Relaxed structures: amorphous Al92Y8 oxide

A learned potential made each cell by melting and quenching, and DFT then relaxed it at 0 K.

A cell of the glass, with its volume free (Al37O60Y3), relaxed in r2SCAN+rVV10:
100
Lattice="10.3819 0 0 0 10.3819 0 0 0 10.3819" pbc="T T T"
O 0.704 0.311 0.039
Al 1.48 5.982 0.026
Al 0.457 8.988 0.024
Al 3.497 8.173 0.149
Al 4.445 2.734 0.178
O 7.648 4.691 0.183
O 10.145 5.787 0.188
Al 9.389 4.2 0.38
O 7.685 8.647 0.526
O 4.771 9.381 0.6
O 5.099 4.325 1.101
Al 0.56 1.483 1.407
Al 6.273 9.168 1.45
O 2.208 5.388 1.483
Al 3.94 5.572 1.573
O 0.186 8.408 1.601
Al 6.767 4.463 1.725
O 4.295 1.969 1.856
O 1.734 2.658 1.907
O 9.303 1.447 2.049
Y 9.019 6.915 2.008
O 6.622 0.374 2.131
O 9.269 4.191 2.122
O 2.918 8.348 2.081
O 1.456 0.335 2.638
O 7.048 5.965 2.572
O 6.953 3.026 2.702
Al 8.241 0.317 2.787
Al 1.353 8.962 2.754
Al 2.817 1.545 2.89
Al 5.699 1.703 2.882
O 5.679 8.297 2.893
Al 8.779 2.813 3.163
Y 1.123 4.372 3.226
O 4.312 6.014 3.278
O 8.719 9.138 3.261
Al 4.038 8.765 3.448
O 10.274 6.187 3.545
Al 5.924 6.714 3.646
O 3.951 0.128 3.712
O 8.048 1.356 4.246
O 2.695 2.725 4.334
O 10.106 3.054 4.285
O 1.126 8.425 4.43
O 5.379 1.851 4.671
O 3.746 7.951 5.022
Al 8.825 9.368 5.005
Al 0.341 6.882 5.077
O 1.895 5.623 5.189
Al 3.612 6.184 5.264
Al 6.957 2.042 5.445
O 6.342 6.622 5.351
Al 4.096 0.633 5.53
O 4.655 4.697 5.535
O 9.164 7.703 5.478
O 7.193 9.212 5.581
O 2.337 0.427 5.663
Al 3.71 3.26 5.691
O 7.285 3.729 5.807
Al 1.235 9.527 5.805
O 10.073 10.368 5.79
Y 0.788 2.05 5.854
Al 6.191 5.131 6.397
Al 7.669 7.431 6.367
O 4.762 9.736 6.616
O 4.096 1.953 6.829
O 7.023 1.169 6.929
O 2.457 3.701 6.91
O 10.265 3.916 6.866
O 0.337 6.516 6.88
Al 8.591 4.22 6.973
Al 1.277 5.014 6.992
O 7.828 5.78 7.129
Al 3.65 8.37 7.066
Al 6.486 9.823 7.071
O 3.795 6.574 7.158
O 1.835 8.616 7.174
O 7.352 8.394 7.863
O 1.262 1.668 8.064
Al 2.946 2.382 8.233
O 5.575 4.946 8.156
Al 0.88 7.523 8.201
O 8.006 3.251 8.347
Al 7.25 1.565 8.677
Al 3.859 5.468 8.674
O 1.854 5.72 8.673
O 3.837 8.809 8.83
O 6.325 10.361 8.927
O 8.75 0.577 9.035
O 9.88 8.462 9.032
Al 10.356 1.39 9.189
Al 6.701 4.107 9.211
Al 8.145 9.163 9.243
O 3.513 3.77 9.355
Al 4.651 10.248 9.42
O 3.72 1.327 9.551
O 6.105 2.528 9.778
O 1.738 7.812 9.986
O 10.2 2.737 10.294
O 4.019 6.467 10.342

A cell of the glass, with its volume free (Al37O60Y3), relaxed in r2SCAN+rVV10:
100
Lattice="10.3461 0 0 0 10.3461 0 0 0 10.3461" pbc="T T T"
Al 0.787 2.173 0.245
O 9.423 1.528 0.311
Al 5.288 1.994 0.306
O 4.439 0.547 0.631
O 2.545 5.183 0.758
O 10.341 9.359 0.884
O 0.491 6.571 0.999
Al 9.543 7.732 1.068
O 0.379 3.737 1.3
Al 3.928 4.24 1.389
Al 6.692 4.406 1.712
O 3.517 7.59 1.694
O 7.648 10.272 1.684
O 1.444 1.319 1.774
O 8.049 3.011 1.775
Al 2.072 6.573 1.811
O 5.575 2.935 1.873
O 5.192 5.415 1.954
Al 0.139 0.207 2.252
Al 9.416 3.98 2.391
O 8.177 5.283 2.43
Al 7.84 1.451 2.563
O 8.82 8.023 2.658
O 3.28 3.465 2.84
Al 4.891 7.046 2.769
Al 7.099 8.913 2.85
O 5.265 9.11 2.894
Al 2.385 2.001 3.077
O 9.455 1.329 3.245
O 6.585 7.219 3.217
Al 5.05 2.559 3.535
O 1.588 6.57 3.536
O 0.557 9.508 3.622
O 3.856 1.226 3.712
O 6.581 1.557 3.793
Al 7.943 6.336 3.816
O 9.89 3.878 4.044
Al 4.382 9.963 4.139
Al 9.46 8.695 4.336
O 4.093 6.547 4.351
O 7.837 9.525 4.394
O 1.353 1.671 4.543
O 5.3 3.875 4.678
Al 2.603 7.457 4.685
O 2.876 9.189 4.704
Al 9.94 2.299 4.838
O 9.217 7.005 4.955
Al 7.095 0.578 5.197
Al 4.018 4.957 5.177
Al 1.347 10.138 5.199
Y 0.649 5.297 5.324
O 7.338 5.481 5.282
O 2.548 4.097 5.526
O 5.411 10.265 5.544
O 8.524 1.678 5.678
O 10.105 9.511 5.915
Al 2.049 2.448 6.213
Al 6.304 4.378 6.238
O 1.94 7.002 6.241
O 0.387 3.051 6.472
O 1.963 0.608 6.634
Al 8.327 6.333 6.573
O 4.778 5.232 6.805
O 6.369 2.804 6.908
O 9.629 5.265 6.98
O 7.331 0.157 7.104
Al 8.948 9.514 7.225
Al 5.558 9.797 7.24
Al 7.778 1.969 7.275
O 8.395 7.89 7.469
O 5.883 8.119 7.461
O 3.142 2.497 7.622
O 7.11 5.58 7.76
Al 5.321 6.536 7.982
Al 2.025 7.161 8.035
Al 10.106 3.925 8.056
Al 2.785 0.841 8.183
O 4.218 10.176 8.287
O 8.819 2.709 8.389
O 3.668 6.773 8.577
Y 3.139 4.395 8.666
O 1.278 5.697 8.676
O 1.501 8.616 8.77
Al 7.253 8.039 8.911
O 9.252 10.028 8.876
O 1.077 3.408 9.3
O 1.575 0.851 9.514
Al 7.687 5.67 9.542
O 6.116 6.806 9.609
Al 0.539 9.774 9.563
O 9.284 4.712 9.687
O 6.709 9.479 9.684
O 6.929 1.731 9.962
Al 8.258 3.004 10.118
O 8.473 7.281 10.094
Al 7.99 0.28 10.22
O 4.184 3.32 10.21
O 6.945 4.311 10.327
Al 0.705 5.026 10.325
Y 4.515 8.97 10.291

A cell of the glass, with its volume free (Al36O60Y4), relaxed in r2SCAN+rVV10:
100
Lattice="10.3941 0 0 0 10.3941 0 0 0 10.3941" pbc="T T T"
O 0.308 9.396 0.011
O 7.041 6.14 0.163
Al 6.982 7.852 0.169
O 8.797 2.084 0.286
O 4.224 9.844 0.347
O 4.19 2.183 0.433
Al 8.807 5.476 0.426
O 1.213 1.747 0.457
O 10.299 4.359 0.488
Al 6.389 4.565 0.502
O 2.744 4.717 0.631
Al 5.35 0.778 0.903
O 3.769 7.564 1.201
O 7.829 4.217 1.419
O 5.005 4.706 1.523
Al 3.66 3.435 1.656
O 9.5 6.465 1.716
Al 0.501 9.38 1.715
Al 8.091 2.554 1.842
O 6.665 8.35 1.789
O 2.126 10.136 1.865
O 6.552 1.745 2.048
Y 1.097 5.285 1.977
Al 3.665 9.28 2.071
Al 1.381 1.348 2.201
Al 4.248 6.16 2.171
O 1.967 3.055 2.541
O 4.745 0.188 2.608
O 10.22 0.421 2.589
O 0.679 7.966 2.808
O 9.016 2.577 3.344
O 4.236 2.782 3.336
O 2.972 5.569 3.251
Al 9.503 6.902 3.438
Al 6.566 7.739 3.407
Al 5.488 1.519 3.486
O 5.152 6.677 3.614
O 3.241 8.575 3.804
O 10.237 5.095 4.006
O 7.898 6.884 4.076
Al 9.928 1.224 4.231
O 1.487 1.33 4.281
Al 2.655 2.767 4.256
Al 1.516 8.184 4.376
O 6.129 9.016 4.57
Al 9.103 3.738 4.695
Al 3.805 6.218 4.792
O 10.123 7.58 5.037
O 8.949 0.03 5.119
O 6.118 1.166 5.067
Al 4.456 8.906 5.1
O 2.083 6.718 5.343
Al 0.987 5.306 5.381
O 2.111 3.991 5.459
O 7.745 4.377 5.52
O 1.212 9.432 5.6
Al 7.185 10.047 5.638
O 9.892 2.458 5.658
O 3.434 2.05 5.801
Al 2.143 0.591 5.941
Al 9.752 9.057 6.029
O 4.273 5.118 6.125
O 3.754 10.144 6.053
O 4.409 7.505 6.169
Y 8.295 6.489 6.457
O 8.018 8.628 6.486
Al 4.932 1.107 6.623
Al 3.609 3.596 6.662
O 10.25 5.352 6.681
Al 6.911 3.844 6.996
O 5.395 2.909 7.13
O 6.315 0.012 7.189
Al 4.967 6.279 7.342
O 1.194 1.012 7.39
Al 9.952 1.946 7.401
O 6.541 5.573 7.466
Y 1.811 7.681 7.488
O 10.287 8.609 7.706
O 8.112 2.809 7.765
O 4.125 1.144 8.309
Al 10.387 4.956 8.402
O 9.082 0.695 8.47
O 3.423 3.759 8.455
O 0.192 3.194 8.55
O 1.479 5.847 8.695
Al 6.661 9.698 8.734
O 4.039 6.449 8.869
O 2.76 8.797 8.921
Al 4.746 2.622 9.039
O 9.03 5.752 9.059
Al 9.604 9.482 9.081
Al 7.729 1.916 9.252
O 5.736 8.301 9.298
Al 2.915 5.164 9.364
Y 2.431 0.468 9.487
O 6.291 3.333 9.636
O 8.051 8.861 9.565
O 6.492 0.718 9.832
Al 4.083 8.182 9.881
Al 10.376 2.761 10.246

A cell of the glass, with its volume free (Al37O60Y3), relaxed in r2SCAN+rVV10:
100
Lattice="10.4338 0 0 0 10.4338 0 0 0 10.4338" pbc="T T T"
O 4.061 3.905 0.012
O 9.352 8.315 0.017
Al 6.131 8.953 0.026
O 4.37 8.982 0.156
O 5.482 6.311 0.405
Al 3.764 5.557 0.542
O 10.231 5.671 0.601
Al 1.743 1.85 0.723
O 1.748 8.186 0.708
Al 0.171 7.442 0.923
O 0.417 3.094 0.98
O 5.891 2.226 1.076
Y 8.074 4.251 1.493
O 2.243 5.594 1.523
O 6.704 8.385 1.608
O 1.579 0.411 1.657
Al 4.499 3.27 1.691
O 2.89 2.563 1.908
Al 0.74 4.666 1.898
O 9.1 10.164 1.983
Al 5.874 6.79 2.111
O 4.494 5.005 2.206
Y 3.021 8.901 2.546
O 7.333 5.951 2.574
O 10.17 7.378 2.614
Al 6.418 1.806 2.724
Al 7.708 9.281 2.727
Al 0.259 0.059 2.755
O 9.635 4.801 2.959
O 7.809 2.776 3.093
Al 3.001 5.477 3.247
O 4.68 7.458 3.189
O 6.664 0.168 3.412
Al 2.439 1.653 3.361
O 5.118 2.76 3.427
Al 8.821 6.494 3.386
O 3.574 0.306 3.531
O 1.558 4.408 3.59
O 1.063 9.252 3.625
O 0.706 1.408 3.834
O 2.373 7.015 3.931
O 8.011 8.097 4.031
Al 0.74 7.677 4.252
Al 0.166 4.661 4.682
Al 8.05 3.205 4.814
O 4.072 5.167 4.753
O 9.908 6.374 4.83
Al 4.298 3.404 4.891
O 2.978 2.266 4.957
Al 4.178 7.147 5.002
Al 6.427 0.359 5.152
O 9.765 3.175 5.162
Al 3.518 0.285 5.328
O 7.519 4.739 5.418
O 3.821 8.892 5.36
Al 0.314 1.73 5.538
O 7.25 1.841 5.607
O 5.915 6.931 5.654
Al 7.367 7.922 5.697
O 5.029 0.827 6.096
O 0.869 7.978 6.07
Al 6.05 5.217 6.206
O 7.234 9.627 6.154
O 9.78 0.536 6.338
O 5.308 3.548 6.339
O 2.114 10.389 6.291
O 0.656 5.093 6.448
Al 10.215 6.702 6.648
Al 2.484 8.567 6.617
O 3.313 6.903 6.684
O 8.5 7.373 6.908
O 1.112 2.274 7.013
Al 5.963 2.059 7.09
Al 8.322 0.228 7.183
Al 1.183 3.876 7.568
O 2.889 4.192 8.029
O 5.501 5.592 7.967
Al 3.686 5.81 7.951
Y 0.992 0.312 8.085
O 7.351 1.407 8.074
O 2.31 8.948 8.385
O 10.156 6.754 8.477
O 9.044 9.701 8.485
Al 8.73 7.967 8.677
O 5.198 2.166 8.754
O 10.344 3.87 8.864
Al 3.645 2.92 9.081
O 6.927 7.928 9.177
Al 6.428 6.225 9.348
Al 9.644 5.398 9.409
O 2.342 1.816 9.515
O 3.273 6.515 9.512
O 7.92 5.385 9.676
Al 6.7 1.715 9.817
Al 2.933 8.251 9.837
O 10.223 0.913 10.012
Al 9.833 2.597 10.006
O 8.144 2.696 10.33
O 7.151 0.021 10.396
Al 8.985 10.082 10.422

A cell of the glass, with its volume free (Al37O60Y3), relaxed in r2SCAN+rVV10:
100
Lattice="10.3194 0 0 0 10.3194 0 0 0 10.3194" pbc="T T T"
Al 8.441 1.384 0.042
Y 7.968 6.137 0.079
O 8.534 9.847 0.117
O 3.623 4.595 0.231
O 1.592 9.9 0.301
O 1.602 6.685 0.377
O 5.222 10.306 0.438
Al 0.65 8.294 0.633
O 6.448 4.593 0.823
O 9.96 1.563 0.943
Al 2.299 3.622 0.883
O 2.478 1.828 0.962
O 9.335 7.568 1.138
Al 5.714 1.532 1.228
O 4.497 7.002 1.302
Al 5.051 8.775 1.376
O 7.427 1.785 1.457
Al 8.295 8.97 1.649
O 8.985 4.804 1.658
Al 2.407 0.279 1.83
O 6.668 8.504 1.928
O 3.586 9.352 2.244
Al 7.461 4.286 2.264
O 1.649 4.184 2.401
Y 0.335 5.992 2.418
O 1.076 8.357 2.384
O 4.833 1.796 2.641
Al 5.182 6.239 2.817
O 9.142 9.738 2.997
Y 9.202 1.645 3.056
O 6.892 5.79 3.147
O 1.283 0.686 3.233
O 4.429 4.704 3.322
Al 2.961 8.002 3.305
O 2.351 6.391 3.385
O 7.651 3.25 3.69
Al 4.606 2.996 3.789
Al 0.448 9.282 3.793
Al 2.633 4.74 3.86
O 4.729 7.573 3.946
O 2.962 2.988 4.348
Al 1.643 1.91 4.492
O 9.51 5.706 4.545
O 2.109 8.919 4.508
Al 7.831 6.228 4.616
O 0.16 2.816 4.663
O 7.489 7.867 4.944
O 9.223 0.775 5.318
O 5.478 2.845 5.311
Al 7.091 3.514 5.301
Al 5.74 8.328 5.251
O 10.05 8.678 5.319
O 6.723 10.003 5.515
O 1.824 5.026 5.553
Al 8.425 9.448 5.571
O 7.052 5.199 5.888
O 4.354 9.544 5.854
Al 2.648 9.652 5.914
O 2.097 1.033 5.976
Al 0.134 5.292 5.981
Al 9.616 2.288 6.134
O 4.356 4.911 6.467
O 7.927 2.663 6.576
Al 5.576 0.144 6.664
O 5.591 7.37 6.84
Al 4.705 3.183 6.896
O 10.229 3.796 7.103
Al 2.719 4.864 7.052
O 0.179 6.631 7.131
Al 0.057 8.413 7.102
Al 5.776 5.639 7.174
O 1.775 9.045 7.264
O 8.737 9.154 7.42
O 5.332 1.635 7.513
O 3.015 3.123 7.508
Al 2.184 1.585 7.666
O 6.039 3.928 8.097
Al 7.213 2.536 8.193
O 5.705 9.62 8.231
O 2.397 5.833 8.449
O 0.655 1.356 8.457
O 3.222 0.49 8.634
Al 5.363 7.848 8.574
O 7.381 0.94 8.903
Al 10.02 3.814 8.923
Al 0.807 6.474 8.896
Al 7.69 9.445 8.859
O 5.183 5.993 9.002
Al 2.296 9.236 8.974
O 0.561 8.248 9.106
Al 4.954 0.765 9.152
O 8.521 3.005 9.334
O 9.714 5.501 9.3
O 7.018 7.84 9.329
O 3.688 8.114 9.354
O 1.091 3.405 9.92
Al 5.251 4.228 9.889
O 5.237 2.385 10.03
Al 3.395 6.388 10.104
Al 1.012 1.536 10.205
